Relaxed surfaces of NP23As8Ga32 (P-42m)

Miller indices refer to the conventional cell with roughly a = 10.9 Å, c = 10.9 Å. A slab's termination, or an adsorbate's site, needn't be the most stable one. Unless it was free, the lattice is the bulk crystal's, which may come from another functional.

A (110) slab (16 As, 64 Ga, 2 N and 46 P atoms), relaxed in r2SCAN with the first 63 atoms held:
128
Lattice="10.9464 0 0 0 15.4835 0 0 0 27.759" pbc="T T F"
As 5.473 0 10.833
Ga 4.056 1.951 10.818
Ga 9.555 1.963 10.838
P 0 3.871 10.841
P 5.473 3.871 10.841
Ga 9.555 5.779 10.844
As 5.473 7.742 10.848
Ga 9.555 9.704 10.844
P 0 11.613 10.841
P 5.473 11.613 10.841
Ga 4.056 13.532 10.818
Ga 9.555 13.521 10.838
Ga 4.056 5.791 10.864
As 0.003 7.742 10.914
Ga 4.056 9.693 10.864
Ga 1.392 3.874 12.749
Ga 1.392 11.61 12.749
Ga 1.391 0 12.776
Ga 6.863 0 12.809
P 2.734 1.937 12.772
P 8.212 1.939 12.775
Ga 6.891 3.894 12.761
P 2.678 5.846 12.816
P 8.269 5.846 12.816
Ga 6.874 7.742 12.811
P 2.678 9.638 12.816
P 8.269 9.637 12.816
Ga 6.891 11.59 12.761
P 2.734 13.547 12.772
P 8.212 13.544 12.775
Ga 1.21 7.742 13.047
P 0 0 14.712
P 5.473 0 14.712
Ga 4.083 1.903 14.712
Ga 9.555 1.936 14.712
As 5.473 3.878 14.712
As 10.943 3.944 14.712
Ga 4.072 5.841 14.712
Ga 9.736 6.077 14.712
N 0 7.742 14.712
P 5.473 7.742 14.712
Ga 9.736 9.406 14.712
Ga 4.072 9.642 14.712
As 10.943 11.539 14.712
As 5.473 11.605 14.712
Ga 9.555 13.547 14.712
Ga 4.083 13.581 14.712
Ga 1.21 7.742 16.376
Ga 1.391 0 16.648
Ga 6.863 0 16.615
P 8.212 1.939 16.649
P 2.678 5.846 16.607
P 8.269 5.846 16.608
Ga 6.874 7.742 16.612
P 2.678 9.638 16.607
P 8.269 9.637 16.608
P 8.212 13.544 16.649
P 2.734 1.937 16.651
Ga 1.392 3.874 16.674
Ga 6.891 3.894 16.663
Ga 1.392 11.61 16.674
Ga 6.891 11.59 16.663
P 2.734 13.547 16.651
As 5.644 3.88 6.637
As 5.644 11.603 6.637
As 0.176 3.74 6.659
As 0.176 11.744 6.659
P 5.601 0 6.765
P 0.123 7.742 6.832
P 5.585 7.742 6.777
N 10.845 0 7.434
Ga 4.465 1.923 7.353
Ga 4.45 5.824 7.382
Ga 9.936 5.757 7.362
Ga 4.45 9.66 7.382
Ga 9.936 9.726 7.362
Ga 4.465 13.561 7.353
Ga 10.034 1.699 7.465
Ga 10.034 13.785 7.465
Ga 1.322 0 8.74
Ga 6.834 0 8.803
Ga 1.332 3.862 8.842
Ga 6.81 3.864 8.828
Ga 6.846 7.742 8.793
Ga 1.332 11.622 8.842
Ga 6.81 11.619 8.828
P 2.695 1.931 8.861
P 8.186 1.926 8.894
P 2.704 5.791 8.915
P 8.188 5.787 8.902
Ga 1.373 7.742 8.854
P 2.704 9.692 8.915
P 8.188 9.696 8.902
P 2.695 13.553 8.861
P 8.186 13.557 8.894
As 0.023 0 10.817
As 10.919 7.742 18.494
As 5.451 0 18.606
As 10.923 0 18.64
Ga 4.058 1.988 18.639
P 5.434 3.908 18.553
P 10.912 3.875 18.581
Ga 4.006 5.8 18.62
Ga 9.513 5.777 18.642
As 5.451 7.742 18.598
Ga 4.006 9.684 18.62
Ga 9.513 9.706 18.642
P 5.434 11.575 18.553
P 10.912 11.609 18.581
Ga 4.058 13.496 18.639
Ga 9.516 1.979 18.657
Ga 9.516 13.504 18.657
Ga 1.7 3.871 20.123
Ga 7.156 3.89 20.119
Ga 1.783 7.742 20.084
Ga 1.7 11.613 20.123
Ga 7.156 11.594 20.119
Ga 1.821 0 20.172
Ga 7.264 0 20.167
Ga 7.264 7.742 20.163
P 2.902 1.979 20.715
P 8.333 1.981 20.717
P 2.866 5.788 20.702
P 8.357 5.779 20.716
P 2.866 9.695 20.702
P 8.357 9.705 20.716
P 2.902 13.504 20.715
P 8.333 13.502 20.717

A (110) slab (16 As, 64 Ga, 2 N and 46 P atoms), relaxed in r2SCAN with the first 63 atoms held:
128
Lattice="10.9464 0 0 0 15.4835 0 0 0 27.5885" pbc="T T F"
Ga 6.863 0 10.835
P 2.678 5.846 10.828
P 8.269 5.846 10.829
Ga 6.874 7.742 10.833
P 2.678 9.638 10.828
P 8.269 9.637 10.829
Ga 1.391 0 10.869
P 2.734 1.937 10.872
P 8.212 1.939 10.869
Ga 1.392 3.874 10.895
Ga 6.891 3.894 10.884
Ga 1.392 11.61 10.895
Ga 6.891 11.59 10.884
P 2.734 13.547 10.872
P 8.212 13.544 10.869
As 0.003 7.742 12.73
As 5.473 0 12.811
Ga 4.056 1.951 12.826
Ga 9.555 1.963 12.806
P 0 3.871 12.803
P 5.473 3.871 12.803
Ga 4.056 5.791 12.781
Ga 9.555 5.779 12.8
As 5.473 7.742 12.796
Ga 4.056 9.693 12.781
Ga 9.555 9.704 12.8
P 0 11.613 12.803
P 5.473 11.613 12.803
Ga 4.056 13.532 12.826
Ga 9.555 13.521 12.806
As 0.003 0 12.877
Ga 6.891 3.848 14.723
Ga 1.392 3.868 14.712
P 2.734 5.805 14.735
P 8.212 5.802 14.737
Ga 1.391 7.742 14.738
P 2.734 9.679 14.735
P 8.212 9.681 14.737
Ga 1.392 11.616 14.712
Ga 6.891 11.635 14.723
Ga 6.874 0 14.774
P 2.678 1.896 14.779
P 8.269 1.896 14.778
Ga 6.863 7.742 14.771
P 2.678 13.587 14.779
P 8.269 13.588 14.778
Ga 1.21 0 15.01
N 0 0 16.674
P 5.473 0 16.674
Ga 9.736 1.664 16.674
Ga 4.072 1.901 16.674
As 10.943 3.798 16.674
As 5.473 3.863 16.674
Ga 4.083 5.839 16.674
Ga 9.555 5.806 16.674
P 0 7.742 16.674
P 5.473 7.742 16.674
Ga 4.083 9.645 16.674
Ga 9.555 9.678 16.674
As 5.473 11.62 16.674
As 10.943 11.686 16.674
Ga 4.072 13.583 16.674
Ga 9.736 13.819 16.674
P 2.877 1.912 6.804
P 8.384 1.91 6.806
P 2.877 13.572 6.804
P 8.384 13.574 6.806
P 2.668 5.934 6.886
P 8.494 5.9 6.881
P 2.668 9.549 6.886
P 8.494 9.583 6.881
Ga 1.708 0 7.409
Ga 7.193 0 7.389
Ga 1.775 3.864 7.384
Ga 7.377 3.914 7.406
Ga 7.222 7.742 7.422
Ga 1.775 11.62 7.384
Ga 7.377 11.57 7.406
Ga 1.397 7.742 7.676
Ga 4.012 5.863 8.845
Ga 4.012 9.62 8.845
P 5.451 0 8.927
Ga 4.063 1.909 8.866
Ga 9.524 1.921 8.883
As 5.465 3.903 8.873
As 10.912 3.933 8.93
Ga 9.73 6.091 8.919
P 5.443 7.742 8.914
Ga 9.73 9.392 8.919
As 5.465 11.581 8.873
As 10.912 11.55 8.93
Ga 4.063 13.574 8.866
Ga 9.524 13.562 8.883
P 10.919 0 8.967
N 10.927 7.742 9.038
Ga 1.223 7.742 10.671
Ga 1.156 0 18.378
P 2.636 1.887 18.543
P 2.636 13.596 18.543
P 8.234 1.878 18.558
P 2.708 5.815 18.606
P 8.185 5.806 18.609
P 2.708 9.668 18.606
P 8.185 9.678 18.609
P 8.234 13.605 18.558
Ga 6.803 0 18.681
Ga 6.874 3.834 18.68
Ga 1.365 3.87 18.709
Ga 1.335 7.742 18.674
Ga 6.812 7.742 18.671
Ga 1.365 11.614 18.709
Ga 6.874 11.649 18.68
Ga 4.389 1.909 20.081
Ga 9.93 1.959 20.127
Ga 4.473 5.78 20.117
Ga 9.932 5.786 20.141
Ga 4.473 9.703 20.117
Ga 9.932 9.697 20.141
Ga 9.93 13.525 20.127
Ga 4.389 13.575 20.081
As 0.232 0 20.691
P 5.566 3.817 20.672
P 0.123 3.869 20.742
P 0.123 11.614 20.742
P 5.566 11.667 20.672
As 5.605 0 20.851
As 0.171 7.742 20.863
As 5.648 7.742 20.859

A (101) slab (16 As, 64 Ga, 2 N and 46 P atoms), relaxed in r2SCAN with the first 63 atoms held:
128
Lattice="10.9485 0 0 0 15.482 0 0 0 27.7657" pbc="T T F"
Ga 9.601 1.929 10.844
Ga 4.101 9.659 10.818
Ga 9.605 9.668 10.832
Ga 4.105 1.916 10.856
P 0 3.868 10.872
P 5.474 3.868 10.872
Ga 4.105 5.82 10.888
Ga 9.601 5.808 10.901
P 5.472 7.74 10.868
P 0 11.609 10.872
P 5.474 11.609 10.872
Ga 4.101 13.56 10.926
Ga 9.605 13.55 10.913
P 5.472 15.479 10.877
P 0 0 10.953
As 2.685 1.894 12.842
As 8.263 1.898 12.846
Ga 1.347 3.896 12.812
Ga 6.843 3.884 12.824
P 2.733 5.803 12.805
P 8.215 5.8 12.807
Ga 1.341 7.707 12.769
Ga 6.82 7.707 12.808
As 2.732 9.678 12.804
As 8.217 9.677 12.804
Ga 1.344 11.65 12.813
Ga 6.848 11.663 12.823
P 2.681 13.586 12.849
P 8.267 13.586 12.849
Ga 6.826 15.448 12.806
Ga 1.177 15.456 13.055
P 0 3.786 14.741
P 5.476 3.863 14.744
Ga 4.129 5.804 14.711
Ga 9.607 5.765 14.711
P 0 7.738 14.743
P 5.474 7.738 14.743
P 5.476 11.613 14.742
P 0 11.69 14.745
Ga 4.123 13.542 14.711
Ga 9.771 13.791 14.719
N 0 15.479 14.743
P 5.474 15.479 14.743
Ga 9.771 1.685 14.767
Ga 4.123 1.934 14.774
Ga 4.129 9.673 14.775
Ga 9.607 9.712 14.774
Ga 1.177 0.021 16.431
P 2.681 1.891 16.636
P 8.267 1.89 16.637
As 2.685 13.582 16.644
As 8.263 13.578 16.639
Ga 6.826 0.028 16.679
Ga 1.344 3.827 16.672
Ga 6.848 3.813 16.662
As 2.732 5.799 16.682
As 8.217 5.799 16.682
Ga 1.341 7.769 16.716
Ga 6.82 7.77 16.677
P 2.733 9.673 16.681
P 8.215 9.676 16.678
Ga 1.347 11.58 16.674
Ga 6.843 11.592 16.661
P 5.62 0.031 6.797
P 5.624 3.824 6.787
P 0.157 3.979 6.814
P 5.637 7.773 6.788
P 0.162 11.447 6.808
P 5.626 11.585 6.788
P 0.158 0.034 6.858
Ga 4.551 5.8 7.329
Ga 10.022 13.477 7.339
Ga 4.433 1.929 7.391
Ga 9.928 2.009 7.373
Ga 4.452 9.677 7.366
Ga 4.532 13.547 7.357
Ga 10.105 6.035 7.457
N 10.859 7.764 7.457
Ga 10.026 9.456 7.482
Ga 1.273 7.774 8.821
Ga 1.312 0.037 8.935
Ga 6.793 0.036 8.865
P 2.702 1.937 8.943
P 8.192 1.941 8.93
Ga 1.316 3.844 8.876
Ga 6.787 3.828 8.86
As 2.713 5.819 8.868
As 8.186 5.818 8.898
Ga 6.775 7.777 8.881
P 2.698 9.658 8.893
P 8.187 9.653 8.921
Ga 1.315 11.56 8.875
Ga 6.793 11.566 8.86
As 2.712 13.542 8.916
As 8.202 13.536 8.907
P 0.013 7.735 10.854
P 10.908 0.005 18.487
P 5.441 0.008 18.602
P 5.434 3.817 18.579
P 10.913 3.851 18.607
P 5.441 7.748 18.604
P 10.914 7.749 18.644
P 5.434 11.632 18.579
P 10.914 11.599 18.608
Ga 4.023 1.9 18.652
Ga 9.534 1.92 18.667
Ga 4.114 5.787 18.71
Ga 9.575 5.796 18.733
Ga 4.074 9.685 18.669
Ga 9.534 9.678 18.689
Ga 4.068 13.574 18.699
Ga 9.571 13.551 18.711
Ga 1.698 15.461 20.048
Ga 1.713 3.882 20.132
Ga 7.172 3.862 20.127
Ga 7.179 7.719 20.141
Ga 1.714 11.625 20.133
Ga 7.171 11.643 20.128
Ga 7.184 15.462 20.138
Ga 1.737 7.72 20.151
P 2.87 5.79 20.735
P 8.3 5.788 20.737
P 8.329 13.548 20.734
P 2.83 13.56 20.721
As 2.876 1.91 20.848
As 8.381 1.925 20.862
As 2.921 9.684 20.865
As 8.348 9.684 20.867
